Relaxed crystal structures

Sr2Pd5Sb3 (Ibam), relaxed in r2SCAN:
{"group": "Ibam", "cell": {"a": 10.931, "b": 12.308, "c": 6.682}, "sites": [["Sr", "8j", 0.2336, 0.1284, 0], ["Pd", "4a", 0, 0, 0.25], ["Pd", "8g", 0, 0.2605, 0.25], ["Pd", "8j", 0.1452, 0.3904, 0], ["Sb", "4b", 0.5, 0, 0.25], ["Sb", "8j", 0.1183, 0.8661, 0]]}

Sr2Pd2Ge (Fdd2), relaxed in r2SCAN:
{"group": "Fdd2", "cell": {"a": 10.353, "b": 15.76, "c": 5.863}, "sites": [["Sr", "16b", 0.0834, 0.2025, 0], ["Pd", "16b", 0.0911, 0.1268, 0.4974], ["Ge", "8a", 0, 0, 0.2716]]}

Sr3Pd2As3 (Cmcm), relaxed in r2SCAN:
{"group": "Cmcm", "cell": {"a": 4.35, "b": 11.321, "c": 16.023}, "sites": [["Sr", "4c", 0, 0.0671, 0.25], ["Sr", "8f", 0, 0.3563, 0.0927], ["Pd", "8f", 0, 0.3555, 0.6207], ["As", "4c", 0, 0.7785, 0.25], ["As", "8f", 0, 0.0797, 0.0541]]}

Ca3Pd2As3 (Cmcm), no spin, relaxed in r2SCAN:
{"group": "Cmcm", "cell": {"a": 4.28, "b": 10.789, "c": 15.104}, "sites": [["Ca", "4c", 0, 0.0894, 0.25], ["Ca", "8f", 0, 0.3696, 0.0981], ["Pd", "8f", 0, 0.6565, 0.1176], ["As", "4c", 0, 0.8021, 0.25], ["As", "8f", 0, 0.0912, 0.0491]]}

SrPd2As2 (I4/mmm), relaxed in PBEsol:
{"group": "I4/mmm", "cell": {"a": 4.36, "c": 10.193}, "sites": [["Sr", "2a", 0, 0, 0], ["Pd", "4d", 0, 0.5, 0.25], ["As", "4e", 0, 0, 0.3754]]}

Sr4Pd5Zn3 (Pm), relaxed in r2SCAN:
{"group": "Pm", "cell": {"a": 7.538, "b": 4.525, "c": 7.81, "beta": 89.07}, "sites": [["Sr", "1a", 0.015, 0, 0.695], ["Sr", "1a", 0.5067, 0, 0.8074], ["Sr", "1b", 1.0054, 0.5, 0.2853], ["Sr", "1b", 0.493, 0.5, 0.1896], ["Pd", "1a", 0.3248, 0, 0.4201], ["Pd", "1a", 0.803, 0, 0.0883], ["Pd", "1b", 0.7, 0.5, 0.5886], ["Pd", "1b", 0.1993, 0.5, 0.8867], ["Pd", "1a", 0.1979, 0, 0.0888], ["Zn", "1a", 0.6801, 0, 0.4141], ["Zn", "1b", 0.8272, 0.5, 0.9104], ["Zn", "1b", 0.3362, 0.5, 0.5804]]}

Sr4Pd5As3 (P-6m2), relaxed in r2SCAN:
{"group": "P-6m2", "cell": {"a": 4.32, "c": 17.62}, "sites": [["Sr", "2g", 0, 0, 0.1227], ["Sr", "2g", 0, 0, 0.374], ["Pd", "1c", "1/3", "2/3", 0], ["Pd", "1d", "1/3", "2/3", 0.5], ["Pd", "1e", "2/3", "1/3", 0], ["Pd", "2i", "2/3", "1/3", 0.2466], ["As", "1f", "2/3", "1/3", 0.5], ["As", "2h", "1/3", "2/3", 0.2485]]}
